Relaxed surfaces of KMgP (P4/nmm)

Miller indices refer to the conventional cell with roughly a = 4.4 Å, c = 7.5 Å. A slab's termination, or an adsorbate's site, needn't be the most stable one. Unless it was free, the lattice is the bulk crystal's, which may come from another functional.

A (100) slab (8 K, 8 Mg and 8 P atoms), relaxed in r2SCAN+rVV10:
24
Lattice="4.3495 0 0 0 7.36 0 0 0 30.7832" pbc="T T F"
K 3.262 2.525 7.416
P 3.262 5.71 7.695
Mg 1.087 6.809 7.737
P 1.087 1.235 9.702
Mg 3.262 7.194 9.8
K 1.087 4.463 9.953
K 3.262 2.576 12.003
Mg 1.087 7.283 12.029
P 3.262 5.9 12.102
P 1.087 1.368 14.232
K 1.087 4.664 14.318
Mg 3.262 7.329 14.282
Mg 1.087 0.031 16.502
K 3.262 2.696 16.466
P 3.262 5.992 16.551
P 1.087 1.46 18.681
Mg 3.262 0.077 18.755
K 1.087 4.784 18.78
K 3.262 2.897 20.83
Mg 1.087 0.166 20.983
P 3.262 6.124 21.081
Mg 3.262 0.551 23.046
P 1.087 1.65 23.088
K 1.087 4.835 23.367

A (100) slab (16 K, 16 Mg and 16 P atoms), relaxed in r2SCAN+rVV10:
48
Lattice="4.3495 0 0 0 14.7199 0 0 0 32.9579" pbc="T T F"
K 3.262 2.9 7.347
P 3.262 5.992 7.827
Mg 1.087 7.192 7.874
P 1.087 1.344 9.481
K 1.087 11.853 9.554
Mg 3.262 0.212 9.771
Mg 3.262 7.424 9.938
K 1.087 4.693 9.956
P 1.087 8.756 10.026
P 3.262 13.309 11.745
Mg 1.087 14.708 11.812
K 3.262 2.759 11.977
K 3.262 9.999 12.132
Mg 1.087 7.353 12.194
P 3.262 5.964 12.254
P 1.087 1.36 14.037
K 1.087 12.006 14.114
Mg 3.262 14.694 14.06
K 1.087 4.695 14.391
Mg 3.262 7.348 14.432
P 1.087 8.746 14.463
P 3.262 13.311 16.263
Mg 1.087 14.709 16.295
K 3.262 2.663 16.36
K 3.262 10.023 16.598
P 3.262 5.951 16.695
Mg 1.087 7.349 16.663
P 1.087 1.386 18.495
Mg 3.262 14.708 18.525
K 1.087 12.055 18.567
K 1.087 4.646 18.844
Mg 3.262 7.334 18.898
P 1.087 8.72 18.921
P 3.262 13.324 20.704
K 3.262 2.639 20.825
Mg 1.087 14.713 20.763
K 3.262 10.119 20.981
Mg 1.087 7.348 21.146
P 3.262 5.949 21.213
P 1.087 1.396 22.932
Mg 3.262 0.064 23.02
K 1.087 12.053 23.001
Mg 3.262 7.572 23.187
K 1.087 4.493 23.404
P 1.087 8.704 23.477
P 3.262 13.352 25.131
Mg 1.087 14.552 25.084
K 3.262 10.26 25.611

A (100) slab (12 K, 12 Mg and 12 P atoms), relaxed in r2SCAN+rVV10 with the first 12 atoms held:
36
Lattice="4.3495 0 0 0 7.36 0 0 0 39.4821" pbc="T T F"
Mg 1.087 0 16.479
K 3.262 2.672 16.479
P 3.262 5.956 16.479
Mg 3.262 0 18.654
P 1.087 1.404 18.654
K 1.087 4.688 18.654
Mg 1.087 0 20.828
K 3.262 2.672 20.828
P 3.262 5.956 20.828
Mg 3.262 0 23.003
P 1.087 1.404 23.003
K 1.087 4.688 23.003
K 3.262 2.562 7.375
P 3.262 5.752 7.646
Mg 1.087 6.849 7.693
P 1.087 1.269 9.667
Mg 3.262 7.228 9.757
K 1.087 4.493 9.899
K 3.262 2.596 11.976
Mg 1.087 7.304 11.992
P 3.262 5.924 12.051
P 1.087 1.372 14.217
Mg 3.262 7.334 14.243
K 1.087 4.662 14.255
Mg 1.087 0.026 25.239
K 3.262 2.698 25.228
P 3.262 5.988 25.265
P 1.087 1.436 27.431
Mg 3.262 0.056 27.49
K 1.087 4.764 27.507
K 3.262 2.867 29.583
Mg 1.087 0.132 29.725
P 3.262 6.091 29.815
Mg 3.262 0.511 31.789
P 1.087 1.608 31.836
K 1.087 4.798 32.107
